Relaxed structures: amorphous Cu73Si27

A learned potential made each cell by melting and quenching, and DFT then relaxed it at 0 K.

A cell of the glass, with its volume free (Cu72Si27), relaxed in r2SCAN:
99
Lattice="10.6677 0 0 0 10.6677 0 0 0 10.6677" pbc="T T T"
Cu 1.033 0.205 0.128
Si 0.147 6.304 0.132
Cu 6.286 4.349 0.155
Cu 1.843 4.442 0.246
Cu 9.575 1.609 0.293
Cu 4.54 2.351 0.446
Si 8.866 9.827 0.43
Cu 9.973 4.088 0.612
Cu 8.468 7.496 0.91
Cu 4.246 7.888 0.879
Cu 0.126 8.549 0.915
Cu 4.12 5.332 1.107
Si 6.332 6.605 1.116
Si 1.045 2.412 1.311
Si 5.955 0.636 1.365
Si 7.847 2.907 1.363
Si 2.309 9.31 1.541
Cu 1.931 6.775 1.562
Cu 2.781 0.935 1.809
Cu 7.987 5.099 2.006
Cu 6.788 9.102 1.982
Cu 8.189 0.676 2.092
Cu 3.127 3.289 2.356
Cu 10.07 6.515 2.443
Cu 0.188 0.208 2.472
Cu 5.684 3.72 2.453
Cu 0.879 4.516 2.532
Cu 4.447 9.869 2.494
Cu 9.198 9.057 2.778
Cu 9.864 2.569 2.89
Si 4.616 1.664 3.193
Si 3.018 5.422 3.256
Cu 5.261 6.204 3.266
Cu 0.853 8.362 3.266
Cu 7.634 7.041 3.366
Cu 3.35 7.868 3.358
Cu 7.408 2.459 3.745
Cu 6.305 0.103 3.857
Cu 2.331 10.304 3.857
Cu 9.343 4.951 4.202
Si 5.757 8.374 4.166
Si 9.02 0.627 4.257
Si 6.983 4.745 4.399
Cu 1.101 6.138 4.453
Si 0.72 1.292 4.593
Cu 4.542 4.116 4.613
Cu 2.903 2.181 4.848
Cu 0.657 3.556 4.797
Si 9.674 7.346 4.77
Cu 7.982 9.148 4.819
Cu 10.467 9.645 5.113
Cu 3.579 6.525 5.403
Si 1.804 8.3 5.429
Cu 3.979 9.194 5.473
Cu 9.071 2.809 5.556
Si 4.828 0.903 5.682
Cu 7.299 6.957 5.825
Cu 7.47 0.854 5.908
Si 2.437 4.483 5.932
Cu 6.536 3.046 6.126
Cu 2.02 10.645 6.227
Cu 10.625 5.212 6.466
Si 5.808 5.262 6.455
Cu 6.17 9.566 6.465
Cu 10.322 0.893 6.773
Cu 4.155 3.022 6.929
Cu 1.706 2.339 7.106
Cu 8.187 4.77 7.101
Cu 8.753 9.657 7.099
Cu 9.368 7.169 7.167
Cu 5.175 7.453 7.197
Cu 2.769 7.946 7.532
Cu 0.472 9.06 7.502
Si 10.169 3.184 7.645
Cu 3.804 5.472 7.666
Cu 3.98 10.197 7.743
Cu 5.811 1.278 7.79
Cu 8.261 1.869 8.008
Si 7.286 8.01 8.019
Cu 1.649 4.521 8.34
Si 0.833 6.875 8.325
Cu 6.08 3.977 8.428
Si 1.668 0.3 8.529
Si 7.379 10.41 8.848
Si 3.682 1.739 8.905
Cu 9.95 5.214 8.93
Cu 9.848 10.658 9.082
Si 4.31 8.445 9.254
Cu 9.637 8.031 9.426
Cu 0.878 2.391 9.531
Si 8.308 3.685 9.54
Cu 7.708 6.128 9.487
Cu 5.23 6.282 9.601
Si 3.88 4.147 9.669
Cu 2.724 6.46 9.765
Cu 1.907 8.796 9.796
Cu 5.163 0.018 9.903
Cu 6.848 1.891 10.094
Cu 6.565 8.498 10.235

A cell of the glass, with its volume free (Cu74Si27), relaxed in r2SCAN:
101
Lattice="10.6918 0 0 0 10.6918 0 0 0 10.6918" pbc="T T T"
Cu 7.762 9.94 0.107
Cu 5.359 10.374 0.141
Si 2.912 10.574 0.317
Si 1.424 8.512 0.58
Cu 0.586 0.082 0.668
Cu 4.175 1.884 0.65
Cu 3.842 8.487 0.696
Si 6.688 1.541 0.842
Cu 9.672 2.151 0.77
Cu 5.581 3.853 0.757
Cu 7.145 5.82 0.834
Si 6.2 8.098 0.83
Cu 0.444 6.34 0.986
Cu 4.68 6.231 1.228
Si 2.608 4.967 1.299
Cu 8.695 7.781 1.31
Si 0.926 3.226 1.659
Cu 7.881 3.597 1.773
Si 9.386 10.042 1.949
Cu 2.341 1.323 2.151
Si 9.223 5.608 2.184
Cu 2.428 7.18 2.251
Cu 4.579 0.126 2.418
Cu 6.938 9.698 2.527
Cu 3.747 3.432 2.601
Cu 2.264 9.544 2.698
Cu 8.135 1.3 2.817
Si 5.811 4.901 2.84
Cu 10.632 1.185 2.929
Cu 5.955 2.462 2.982
Cu 7.151 7.041 3.029
Cu 0.078 7.571 3.017
Cu 4.837 8.155 2.993
Cu 1.145 5.159 3.174
Cu 9.854 3.494 3.278
Cu 3.704 5.736 3.625
Si 8.725 8.55 3.869
Cu 1.68 2.852 3.983
Cu 7.789 4.76 4.117
Cu 0.058 9.758 4.129
Si 6.1 0.524 4.33
Si 1.91 0.448 4.414
Cu 3.955 1.729 4.412
Si 9.931 5.722 4.607
Si 1.867 6.848 4.717
Cu 4.042 9.996 4.673
Cu 5.781 6.281 4.829
Si 9.101 0.767 4.926
Cu 5.08 3.862 4.934
Cu 6.476 8.807 4.957
Cu 7.312 2.479 5.243
Si 4.086 7.791 5.28
Si -0.001 2.525 5.547
Cu 10.61 7.725 5.595
Cu 1.071 4.658 5.806
Cu 8.098 6.868 5.798
Cu 2.066 9.061 5.89
Si 3.061 3.243 6.084
Cu 3.636 5.632 6.112
Cu 9.063 9.404 6.066
Cu 9.167 4.18 6.302
Si 6.822 4.739 6.315
Cu 7.203 0.235 6.386
Cu 0.488 0.281 6.428
Cu 2.98 0.75 6.574
Cu 5.255 1.723 6.781
Cu 4.861 9.428 6.946
Cu 9.239 1.644 7.217
Cu 1.635 6.901 7.174
Cu 5.938 6.801 7.257
Si 7.233 8.707 7.448
Cu 7.245 2.966 7.734
Cu 4.908 4.16 7.652
Cu 0.988 2.53 7.833
Si 0.491 9.048 7.838
Cu 9.395 7.547 7.883
Cu 2.328 4.666 7.997
Si 10.575 5.254 8.066
Cu 8.053 5.442 8.213
Si 3.854 6.541 8.29
Cu 8.911 10.084 8.433
Si 3.316 2.367 8.454
Cu 6.432 10.667 8.641
Cu 1.774 0.236 8.747
Si 4.136 0.048 8.786
Cu 2.734 8.625 8.872
Cu 9.614 3.365 9.096
Cu 5.28 8.336 9.209
Si 10.326 1.052 9.327
Cu 5.538 2.32 9.368
Cu 0.567 7.122 9.387
Cu 5.741 5.674 9.531
Cu 8.034 1.516 9.594
Cu 7.671 7.607 9.645
Si 7.494 3.863 10.026
Cu 3.633 4.116 10.024
Cu 0.97 4.492 10.124
Cu 9.307 5.626 10.297
Cu 2.732 6.506 10.302
Cu 9.967 8.942 10.306
Cu 1.66 2.117 10.379

A cell of the glass, with its volume free (Cu72Si27), relaxed in r2SCAN:
99
Lattice="10.6802 0 0 0 10.6802 0 0 0 10.6802" pbc="T T T"
Cu 6.677 0.816 0.099
Cu 1.071 2.864 0.246
Cu 7.871 4.72 0.478
Cu 3.216 8.953 0.602
Si 7.465 9.21 0.635
Cu 1.215 7.238 0.69
Si 0.319 0.379 0.834
Si 3.314 2.7 1.113
Cu 5.936 3.202 1.122
Cu 9.5 6.54 1.093
Cu 9.994 8.907 1.159
Cu 4.408 0.506 1.4
Cu 4.12 4.854 1.432
Si 10.073 4.273 1.471
Cu 4.912 7.269 1.796
Cu 7.411 7.398 2.024
Cu 8.508 0.175 2.089
Cu 10.305 2.072 2.205
Si 6.395 5.279 2.263
Si 6.448 1.343 2.44
Cu 2.083 1.253 2.484
Si 2.627 6.349 2.455
Cu 6.066 9.516 2.501
Cu 1.947 3.891 2.616
Cu 8.014 3.369 2.678
Cu 0.375 6.007 2.842
Cu 1.448 8.431 2.769
Si 3.757 9.26 2.866
Cu 0.052 10.452 3.137
Cu 4.368 3.016 3.287
Cu 9.722 8.015 3.449
Cu 4.478 5.539 3.725
Cu 10.426 3.851 3.782
Cu 8.272 5.899 3.818
Cu 4.591 0.624 3.886
Si 9.002 1.574 4.126
Si 7.505 8.319 4.199
Si 2.13 10.274 4.308
Cu 7.244 10.628 4.376
Cu 3.236 7.481 4.519
Cu 6.61 2.304 4.592
Cu 0.721 1.561 4.724
Si 6.393 4.59 4.722
Cu 1.93 5.301 4.731
Si 2.502 3.05 5.008
Cu 5.154 9.089 4.982
Si 0.87 8.212 5.128
Si 10.241 5.764 5.173
Cu 8.593 3.659 5.312
Cu 9.579 10.226 5.323
Cu 6.172 6.834 5.387
Cu 9.417 7.881 5.941
Si 5.573 0.541 6.026
Cu 4.595 2.746 5.968
Cu 2.999 0.901 6.1
Cu 4.439 5.215 6.108
Cu 0.363 3.674 6.187
Cu 2.714 9.168 6.339
Cu 7.892 1.22 6.455
Cu 8.135 5.824 6.52
Cu 7.245 9.121 6.474
Cu 2.093 6.708 6.736
Si 4.351 7.523 6.674
Si 10.267 1.474 6.842
Cu 6.721 3.636 6.947
Cu 2.536 4.238 7.198
Cu 10.437 5.877 7.526
Cu 0.575 8.479 7.639
Cu 4.946 9.58 7.585
Cu 9.354 10.121 7.788
Cu 9.089 3.53 7.876
Cu 6.317 7.136 7.989
Si 8.584 7.841 8.061
Si 2.093 10.539 8.129
Cu 5.89 1.19 8.178
Si 4.742 3.663 8.214
Cu 2.724 2.09 8.419
Cu 3.986 6.01 8.406
Si 0.765 3.584 8.594
Si 8.234 1.342 8.745
Si 7.618 5.212 8.752
Cu 2.964 8.368 8.777
Cu 7.062 9.574 9.008
Cu 0.285 1.172 9.122
Cu 1.557 6.079 9.149
Cu 6.867 3.114 9.456
Si 10.286 7.414 9.65
Si 4.589 10.349 9.75
Cu 9.987 4.963 9.849
Cu 3.082 4.162 9.879
Cu 0.851 9.431 9.907
Cu 4.616 2.073 10.018
Cu 5.224 8.014 10.008
Cu 5.623 5.357 10.138
Cu 7.672 7.144 10.184
Cu 9.059 10.587 10.287
Cu 2.475 0.638 10.502
Cu 9.23 2.53 10.565
Si 3.382 6.583 10.628

A cell of the glass, with its volume free (Cu74Si27), relaxed in r2SCAN:
101
Lattice="10.7383 0 0 0 10.7383 0 0 0 10.7383" pbc="T T T"
Si 5.055 4.074 0.16
Si 4.855 8.629 0.34
Si 8.91 1.983 0.427
Si 8.12 6.335 0.394
Cu 3.132 10.266 0.351
Si 0.984 4.558 0.558
Cu 5.633 6.442 0.6
Cu 3.215 5.521 0.748
Cu 2.501 7.919 0.869
Cu 5.904 -0.001 1.064
Cu 7.457 4.065 1.245
Cu 1.593 1.195 1.337
Cu 6.996 8.432 1.382
Si 8.567 10.161 1.434
Cu 3.097 3.145 1.544
Si 0.756 9.547 1.524
Cu 9.446 7.766 1.844
Cu 5.517 2.481 1.912
Cu 9.705 5.213 1.962
Si 3.806 0.886 2.347
Cu 1.256 6.16 2.282
Cu 10.121 0.995 2.37
Cu 7.673 1.46 2.377
Cu 5.089 4.876 2.444
Cu 4.035 9.278 2.545
Cu 7.239 6.14 2.575
Cu 0.788 3.494 2.661
Cu 3.655 6.829 2.829
Si 9.228 3.173 3.093
Si 2.883 4.644 3.438
Si 5.775 7.863 3.383
Cu 1.631 8.346 3.404
Cu 7.022 10.014 3.466
Cu 1.428 0.09 3.643
Cu 9.972 9.462 3.572
Cu 7.04 3.622 3.708
Si 10.286 6.825 3.785
Cu 2.577 2.27 3.91
Si 5.9 1.397 4.01
Cu 8.078 7.855 4.087
Cu 4.727 3.523 4.418
Si 0.119 1.949 4.521
Cu 8.577 5.418 4.565
Cu 3.962 0.106 4.659
Cu 8.552 1.036 4.669
Cu 5.945 5.982 4.753
Cu 1.874 6.269 4.809
Cu 3.938 8.061 4.919
Cu 1.267 3.833 5.438
Si 2.162 9.492 5.481
Cu 0.214 8.103 5.608
Cu 9.304 3.335 5.684
Si 8.397 9.559 5.715
Cu 10.504 10.657 5.829
Cu 6.299 0.052 5.87
Cu 6.298 8.31 5.861
Si 7.05 4.265 5.975
Si 10.644 5.65 6.014
Cu 1.99 1.038 6.11
Si 3.344 3.028 6.303
Cu 5.689 2.373 6.356
Cu 8.728 7.283 6.402
Cu 4.816 4.763 6.662
Cu 4.258 9.499 6.929
Cu 2.298 7.579 6.981
Si 4.513 7.021 7.057
Cu 8.523 0.869 7.248
Cu 6.694 6.175 7.281
Cu 2.465 5.124 7.367
Si 0.798 9.297 7.536
Cu 8.965 5.069 7.587
Cu 3.886 1.281 7.824
Cu 1.589 2.756 7.842
Cu 7.56 3.1 7.937
Si 6.919 9.615 7.901
Si 9.896 2.795 7.998
Cu 10.661 7.043 8.037
Cu 9.285 9.323 8.057
Cu 0.249 0.706 8.247
Si 6.262 1.194 8.342
Cu 2.539 10.202 8.596
Cu 5.068 3.321 8.67
Cu 0.433 4.711 8.844
Si 8.278 7.051 8.806
Cu 5.927 7.744 9.029
Cu 4.357 5.714 9.124
Cu 3.478 8.091 9.19
Cu 5.004 10.193 9.312
Cu 6.84 5.055 9.516
Si 1.931 6.376 9.551
Si 2.19 1.39 9.736
Cu 7.985 0.145 9.761
Cu 2.757 3.765 9.776
Cu 0.875 8.701 9.887
Cu 9.069 4.115 10.038
Cu 0.272 2.552 10.227
Cu 6.799 2.364 10.332
Cu 9.046 8.664 10.397
Cu 4.363 1.684 10.532
Cu 10.403 0.139 10.621
Cu 10.449 6.497 10.556

A cell of the glass, with its volume free (Cu72Si27), relaxed in r2SCAN:
99
Lattice="10.6597 0 0 0 10.6597 0 0 0 10.6597" pbc="T T T"
Cu 5.205 1.828 0.184
Cu 9.352 0.62 0.293
Cu 4.223 7.07 0.32
Cu 0.016 5.793 0.354
Cu 6.535 8.262 0.472
Cu 2.645 5.225 0.639
Cu 1.557 7.704 0.739
Cu 9.932 8.739 0.81
Cu 1.328 10.117 1.041
Si 3.302 0.746 1.057
Cu 0.919 3.635 1.276
Cu 6.832 5.988 1.331
Si 8.817 4.569 1.408
Cu 3.723 3.074 1.79
Cu 6.578 3.522 1.793
Cu 3.471 9.103 1.832
Cu 7.575 1.075 2.001
Cu 9.605 2.45 2.08
Si 4.664 5.322 2.138
Si 9.204 6.904 2.099
Si 6.047 9.805 2.123
Si 1.306 1.539 2.169
Si 10.02 10.618 2.403
Cu 5.153 1.323 2.634
Cu 2.665 6.749 2.587
Cu 5.272 7.564 2.673
Cu 0.255 5.443 3.03
Cu 0.628 8.468 2.979
Si 2.392 4.43 3.118
Cu 7.593 8.313 3.271
Cu 8.52 4.752 3.761
Cu 2.831 2.039 3.99
Cu 4.708 3.684 3.95
Cu 4.686 9.857 4.019
Si 8.964 1.455 4.138
Cu 6.953 2.603 4.089
Si 2.859 8.46 4.09
Cu 7.008 0.034 4.243
Cu 0.843 0.482 4.251
Cu 0.149 3.044 4.346
Cu 4.115 6.081 4.448
Cu 9.59 7.219 4.367
Cu 9.371 9.79 4.532
Si 6.353 7.011 4.778
Si 4.991 1.418 4.943
Cu 1.574 6.641 5.063
Si 6.464 4.592 5.266
Si 0.714 8.94 5.384
Cu 2.16 4.175 5.462
Si 10.359 5.108 5.489
Cu 2.852 10.267 5.633
Cu 8.597 3.392 5.848
Cu 7.727 8.598 5.948
Si 1.684 1.873 6.044
Cu 4.406 8.163 5.988
Cu 8.189 5.966 6.145
Cu 10.012 1.149 6.213
Cu 5.748 10.309 6.36
Cu 4.454 3.894 6.47
Si 3.453 6.075 6.663
Cu 10.281 7.174 6.713
Cu 6.477 2.175 6.758
Cu 3.917 1.373 7.011
Cu 6.149 6.878 7.172
Si 7.865 0.061 7.326
Cu 10.658 3.346 7.294
Cu 1.971 8.138 7.251
Cu 9.967 9.54 7.298
Cu 1.296 5.498 7.465
Cu 1.528 0.185 7.705
Cu 6.529 4.497 7.734
Cu 2.415 3.083 7.868
Si 3.953 9.778 7.874
Si 8.346 7.458 8.08
Si 8.39 3.125 8.191
Cu 4.186 7.558 8.544
Cu 6.369 8.939 8.5
Cu 9.673 1.193 8.589
Si 4.88 2.888 8.637
Cu 9.646 5.369 8.555
Cu 5.8 0.678 8.704
Cu 3.798 5.102 8.749
Cu 10.652 7.733 9.169
Cu 3.289 0.859 9.355
Si 2.102 6.649 9.431
Cu 8.621 9.397 9.438
Si 1.101 4.179 9.509
Si 6.223 6.489 9.544
Cu 2.394 9.091 9.56
Si 0.259 10.102 9.551
Cu 7.62 4.621 9.982
Cu 0.995 1.667 10.216
Cu 3.052 3.093 10.192
Cu 9.702 3.256 10.215
Cu 7.503 2.177 10.255
Cu 8.534 6.956 10.411
Cu 4.676 9.692 10.373
Cu 5.206 4.393 10.601
Si 6.979 10.57 10.634

A cell of the glass, with its volume free (Cu74Si27), relaxed in r2SCAN:
101
Lattice="10.705 0 0 0 10.705 0 0 0 10.705" pbc="T T T"
Cu 9.258 1.455 0.01
Si 6.66 5.387 0.031
Cu 6.226 9.382 0.071
Si 0.507 5.802 0.375
Cu 2.123 8.269 0.443
Cu 8.624 9.698 0.501
Cu 0.407 10.477 0.48
Si 6.946 1.247 0.551
Cu 4.957 7.139 0.592
Si 7.533 7.562 0.738
Cu 2.884 5.812 0.929
Cu 2.639 1.371 1.141
Cu 1.505 3.745 1.126
Cu 6.201 3.539 1.269
Cu 4.066 9.789 1.443
Si 3.838 3.569 1.469
Cu 8.929 3.867 1.526
Si 0.075 2.061 1.636
Cu 5.06 1.442 1.911
Cu 9.465 6.565 1.893
Si 10.606 9.016 2.214
Cu 1.157 6.922 2.34
Cu 9.256 0.3 2.365
Cu 7.206 5.64 2.367
Cu 6.689 10.305 2.361
Si 3.438 7.614 2.533
Cu 4.752 5.611 2.704
Cu 5.958 7.917 2.673
Cu 7.426 2.038 2.779
Cu 1.115 0.325 2.898
Cu 8.411 8.605 3.021
Cu 2.546 4.737 3.165
Si 3.38 0.934 3.399
Cu 1.435 2.646 3.528
Cu 0.028 4.952 3.502
Cu 4.852 3.185 3.686
Cu 9.763 2.057 3.899
Si 8.516 4.245 3.867
Cu 1.643 8.865 3.852
Cu 4.175 9.437 3.881
Si 10.237 7.376 4.111
Si 8.001 0.237 4.436
Cu 5.549 0.868 4.457
Si 6.131 5.004 4.476
Cu 7.809 6.76 4.621
Si 6.586 9.036 4.64
Cu 2.028 6.608 4.673
Cu 10.335 10.227 4.692
Cu 4.829 7.226 4.96
Cu 7.483 2.486 5.13
Cu 3.827 4.943 5.278
Cu 2.313 0.064 5.358
Cu 3.06 2.488 5.386
Si 1.541 4.372 5.356
Si 0.582 1.682 5.783
Cu 9.707 3.389 5.932
Si 2.857 8.488 5.898
Cu 8.848 8.646 5.868
Cu 10.315 5.766 6.048
Cu 0.595 8.1 6.095
Cu 7.695 4.819 6.196
Cu 4.937 9.75 6.185
Cu 5.532 3.305 6.308
Cu 9.008 0.793 6.457
Cu 6.64 7.861 6.739
Cu 6.509 0.806 6.79
Si 5.314 5.724 6.901
Si 4.291 1.398 7.098
Cu 2.304 6.051 7.154
Cu 0.519 10.378 7.193
Si 7.712 2.642 7.547
Cu 0.833 3.929 7.542
Cu 4.246 7.741 7.527
Cu 3.509 3.844 7.595
Cu 2.022 1.694 7.655
Cu 8.511 6.677 7.663
Cu 3.124 10.16 7.746
Si 10.094 8.395 8
Si 9.269 4.502 8.101
Cu 10.019 2.042 8.263
Si 5.898 9.581 8.355
Cu 6.7 4.749 8.452
Cu 1.769 8.265 8.476
Cu 0.245 6.237 8.671
Cu 5.668 2.445 8.839
Cu 7.522 0.573 9.046
Cu 8.004 8.692 9.03
Cu 6.039 7.092 9.093
Si 9.825 10.448 9.161
Si 3.308 6.638 9.402
Cu 2.086 4.615 9.512
Si 3.398 2.462 9.674
Cu 4.037 8.882 9.72
Si 2.354 10.488 9.919
Cu 1.116 1.876 9.967
Cu 7.874 3.287 9.968
Cu 4.568 4.59 10.036
Cu 10.375 3.822 10.101
Cu 4.768 0.546 10.166
Cu 8.894 5.887 10.182
Cu 10.415 8.061 10.461
